Relaxed structures: GaSb/In0.8125Al0.0625Ga0.125As on GaSb(001)

Each layer is strained to the substrate's lattice, and an alloy is one quasirandom cell.

A superlattice of the two layers (Al2As24Ga27In19Sb24), relaxed in r2SCAN:
96
Lattice="8.6394 0 0 0 8.6394 0 0 0 35.9975" pbc="T T T"
Ga 8.623 0.012 0.721
Ga 4.335 0.013 0.763
Ga 4.335 4.308 0.775
Ga 8.624 4.308 0.755
Sb 2.15 0.021 2.253
Sb 2.155 4.3 2.268
Sb 6.485 4.322 2.305
Sb 6.489 8.638 2.289
Ga 2.155 2.158 3.809
Ga 6.484 2.158 3.814
Ga 2.155 6.483 3.773
Ga 6.484 6.483 3.816
Sb 0.002 2.159 5.341
Sb 4.319 2.158 5.334
Sb 0.01 6.481 5.33
Sb 4.31 6.482 5.323
Ga 0.003 4.322 6.861
Ga 4.317 4.322 6.859
Ga 0.003 8.638 6.861
Ga 4.317 8.638 6.86
Sb 2.16 0.001 8.39
Sb 2.159 4.32 8.394
Sb 6.482 4.321 8.39
Sb 6.481 8.638 8.386
Ga 2.158 2.157 9.921
Ga 6.483 2.157 9.92
Ga 2.158 6.483 9.919
Ga 6.483 6.483 9.919
Sb 4.319 2.157 11.444
Sb 4.32 6.482 11.437
Sb 0.003 2.151 11.458
Sb 0.001 6.488 11.452
Ga 0.003 4.323 12.97
Ga 4.318 4.323 12.961
Ga 0.003 8.636 13.009
Ga 4.319 8.635 12.971
Sb 2.165 4.33 14.493
Sb 6.476 4.323 14.48
Sb 2.185 8.628 14.532
Sb 6.457 8.634 14.52
Ga 2.186 2.178 16.024
Ga 6.456 2.178 16.02
Ga 6.456 6.459 16.037
Ga 2.187 6.459 16.072
Sb 0 2.16 17.485
Sb 8.622 6.479 17.529
Sb 4.321 2.244 17.581
Sb 4.342 6.386 17.625
Ga 4.345 4.295 19.246
In 8.617 4.3 19.25
In 4.344 0.014 19.252
In 8.612 0.02 19.251
As 2.26 4.327 20.627
As 6.382 4.218 20.713
As 2.158 8.626 20.716
As 6.477 0.101 20.802
In 2.175 2.178 22.162
Al 6.458 2.175 22.164
In 2.18 6.456 22.205
In 6.462 6.46 22.175
As 8.534 2.176 23.546
As 4.421 2.16 23.576
As 4.339 6.481 23.716
As 8.621 6.472 23.683
In 8.594 0.047 25.15
In 8.597 4.279 25.143
In 4.356 0.046 25.16
In 4.359 4.277 25.152
As 2.164 0.009 26.624
As 2.157 4.31 26.594
As 6.466 0.105 26.743
As 6.48 4.222 26.714
In 2.175 2.176 28.12
Ga 6.46 2.184 28.129
In 2.182 6.461 28.131
In 6.464 6.466 28.134
As 8.537 2.162 29.488
As 4.417 2.251 29.569
As 8.632 6.483 29.609
As 4.336 6.38 29.689
Ga 4.366 4.276 31.042
In 8.603 4.281 31.05
In 4.361 0.035 31.052
In 8.594 0.044 31.054
As 2.266 4.292 32.393
As 2.159 0.019 32.489
As 6.381 4.215 32.531
As 6.476 0.104 32.629
In 2.183 6.451 33.927
In 2.18 2.183 33.975
Al 6.456 2.181 33.987
In 6.459 6.455 33.972
As 4.415 2.165 35.424
As 8.542 2.186 35.377
As 0.01 6.459 35.446
As 4.31 6.476 35.494
